Relaxed surfaces of HfGeSe (P4/nmm)

Miller indices refer to the conventional cell with roughly a = 3.7 Å, c = 8.2 Å. A slab's termination, or an adsorbate's site, needn't be the most stable one. Unless it was free, the lattice is the bulk crystal's, which may come from another functional.

A (001) slab with O added as an adsorbate (16 Ge, 16 Hf, 1 O and 16 Se atoms), relaxed in RPBE with the first 24 atoms held:
49
Lattice="7.5139 0 0 0 7.5139 0 0 0 29.6265" pbc="T T F"
Se 2.818 2.818 6.136
Se 6.575 2.818 6.136
Se 2.818 6.575 6.136
Se 6.575 6.575 6.136
Hf 0.939 0.939 7.258
Hf 4.696 0.939 7.258
Hf 0.939 4.696 7.258
Hf 4.696 4.696 7.258
Ge 2.818 0.939 9.406
Ge 6.575 0.939 9.406
Ge 0.939 2.818 9.406
Ge 4.696 2.818 9.406
Ge 2.818 4.696 9.406
Ge 6.575 4.696 9.406
Ge 0.939 6.575 9.406
Ge 4.696 6.575 9.406
Hf 2.818 2.818 11.583
Hf 6.575 2.818 11.583
Hf 2.818 6.575 11.583
Hf 6.575 6.575 11.583
Se 0.939 0.939 12.569
Se 4.696 0.939 12.569
Se 0.939 4.696 12.569
Se 4.696 4.696 12.569
Se 2.811 2.818 14.557
Se 6.581 2.818 14.557
Se 2.817 6.575 14.568
Se 6.575 6.575 14.568
Hf 0.939 0.925 15.543
Hf 4.696 0.942 15.541
Hf 0.939 4.71 15.543
Hf 4.696 4.693 15.541
Ge 2.811 0.94 17.735
Ge 6.582 0.94 17.735
Ge 0.939 2.818 17.654
Ge 4.696 2.818 17.693
Ge 2.811 4.695 17.735
Ge 6.582 4.695 17.735
Ge 4.696 6.575 17.694
Ge 0.939 6.575 17.779
Hf 2.765 2.818 19.875
Hf 6.627 2.818 19.875
Hf 2.897 6.575 19.891
Hf 6.495 6.575 19.891
O 0.939 2.818 20.772
Se 4.696 0.99 20.996
Se 4.696 4.645 20.996
Se 0.939 0.262 21.467
Se 0.939 5.373 21.467

A (001) slab with O added as an adsorbate (16 Ge, 16 Hf, 1 O and 16 Se atoms), relaxed in RPBE with the first 24 atoms held:
49
Lattice="7.5139 0 0 0 7.5139 0 0 0 29.6265" pbc="T T F"
Se 2.818 2.818 6.136
Se 6.575 2.818 6.136
Se 2.818 6.575 6.136
Se 6.575 6.575 6.136
Hf 0.939 0.939 7.258
Hf 4.696 0.939 7.258
Hf 0.939 4.696 7.258
Hf 4.696 4.696 7.258
Ge 2.818 0.939 9.406
Ge 6.575 0.939 9.406
Ge 0.939 2.818 9.406
Ge 4.696 2.818 9.406
Ge 2.818 4.696 9.406
Ge 6.575 4.696 9.406
Ge 0.939 6.575 9.406
Ge 4.696 6.575 9.406
Hf 2.818 2.818 11.583
Hf 6.575 2.818 11.583
Hf 2.818 6.575 11.583
Hf 6.575 6.575 11.583
Se 0.939 0.939 12.569
Se 4.696 0.939 12.569
Se 0.939 4.696 12.569
Se 4.696 4.696 12.569
Se 2.818 2.818 14.55
Se 6.575 2.818 14.536
Se 2.818 6.575 14.536
Se 6.575 6.575 14.544
Hf 0.952 0.952 15.531
Hf 4.684 0.952 15.531
Hf 0.952 4.684 15.531
Hf 4.684 4.684 15.531
Ge 6.575 0.948 17.68
Ge 6.575 4.687 17.68
Ge 0.948 6.575 17.68
Ge 4.687 6.575 17.68
Ge 2.818 0.955 17.762
Ge 0.955 2.818 17.762
Ge 4.681 2.818 17.762
Ge 2.818 4.681 17.762
Hf 6.575 2.818 19.891
Hf 2.818 6.575 19.891
Hf 6.575 6.575 19.857
Hf 2.818 2.818 20.696
Se 0.823 0.823 21.013
Se 4.812 0.823 21.013
Se 0.823 4.812 21.013
Se 4.812 4.812 21.013
O 2.818 2.818 22.463

A (001) slab (16 Ge, 16 Hf and 16 Se atoms), relaxed in RPBE with the first 24 atoms held:
48
Lattice="7.5139 0 0 0 7.5139 0 0 0 29.6265" pbc="T T F"
Se 2.818 2.818 6.136
Se 6.575 2.818 6.136
Se 2.818 6.575 6.136
Se 6.575 6.575 6.136
Hf 0.939 0.939 7.258
Hf 4.696 0.939 7.258
Hf 0.939 4.696 7.258
Hf 4.696 4.696 7.258
Ge 2.818 0.939 9.406
Ge 6.575 0.939 9.406
Ge 0.939 2.818 9.406
Ge 4.696 2.818 9.406
Ge 2.818 4.696 9.406
Ge 6.575 4.696 9.406
Ge 0.939 6.575 9.406
Ge 4.696 6.575 9.406
Hf 2.818 2.818 11.583
Hf 6.575 2.818 11.583
Hf 2.818 6.575 11.583
Hf 6.575 6.575 11.583
Se 0.939 0.939 12.569
Se 4.696 0.939 12.569
Se 0.939 4.696 12.569
Se 4.696 4.696 12.569
Se 2.817 2.818 14.56
Se 6.576 2.818 14.56
Se 2.817 6.575 14.561
Se 6.575 6.575 14.561
Hf 0.939 0.94 15.549
Hf 4.696 0.939 15.544
Hf 0.939 4.696 15.549
Hf 4.696 4.696 15.544
Ge 2.819 0.94 17.725
Ge 6.573 0.94 17.725
Ge 0.939 2.818 17.727
Ge 4.696 2.818 17.723
Ge 2.819 4.695 17.725
Ge 6.573 4.695 17.725
Ge 0.939 6.575 17.726
Ge 4.696 6.575 17.722
Hf 2.82 2.818 19.871
Hf 6.573 2.818 19.871
Hf 2.818 6.575 19.87
Hf 6.575 6.575 19.87
Se 0.939 0.938 20.989
Se 4.696 0.937 20.99
Se 0.939 4.697 20.989
Se 4.696 4.698 20.99

A (001) slab with OH added as an adsorbate (16 Ge, 1 H, 16 Hf, 1 O and 16 Se atoms), relaxed in RPBE with the first 24 atoms held:
50
Lattice="7.5139 0 0 0 7.5139 0 0 0 29.6265" pbc="T T F"
Se 2.818 2.818 6.136
Se 6.575 2.818 6.136
Se 2.818 6.575 6.136
Se 6.575 6.575 6.136
Hf 0.939 0.939 7.258
Hf 4.696 0.939 7.258
Hf 0.939 4.696 7.258
Hf 4.696 4.696 7.258
Ge 2.818 0.939 9.406
Ge 6.575 0.939 9.406
Ge 0.939 2.818 9.406
Ge 4.696 2.818 9.406
Ge 2.818 4.696 9.406
Ge 6.575 4.696 9.406
Ge 0.939 6.575 9.406
Ge 4.696 6.575 9.406
Hf 2.818 2.818 11.583
Hf 6.575 2.818 11.583
Hf 2.818 6.575 11.583
Hf 6.575 6.575 11.583
Se 0.939 0.939 12.569
Se 4.696 0.939 12.569
Se 0.939 4.696 12.569
Se 4.696 4.696 12.569
Se 6.576 2.817 14.548
Se 2.818 6.574 14.547
Se 6.575 6.574 14.548
Se 2.818 2.817 14.558
Hf 0.947 0.946 15.543
Hf 4.688 0.947 15.54
Hf 0.948 4.687 15.543
Hf 4.689 4.688 15.542
Ge 2.819 0.948 17.75
Ge 6.572 0.951 17.689
Ge 4.685 2.816 17.749
Ge 6.576 4.681 17.691
Ge 0.953 6.572 17.692
Ge 4.683 6.576 17.689
Ge 0.952 2.818 17.756
Ge 2.816 4.684 17.755
Hf 6.569 6.578 19.835
Hf 6.566 2.812 19.881
Hf 2.822 6.581 19.881
Hf 2.81 2.822 20.176
Se 0.833 0.842 20.966
Se 4.784 0.849 20.965
Se 0.85 4.782 20.969
Se 4.792 4.8 20.966
O 2.852 2.781 22.157
H 2.321 3.296 22.782
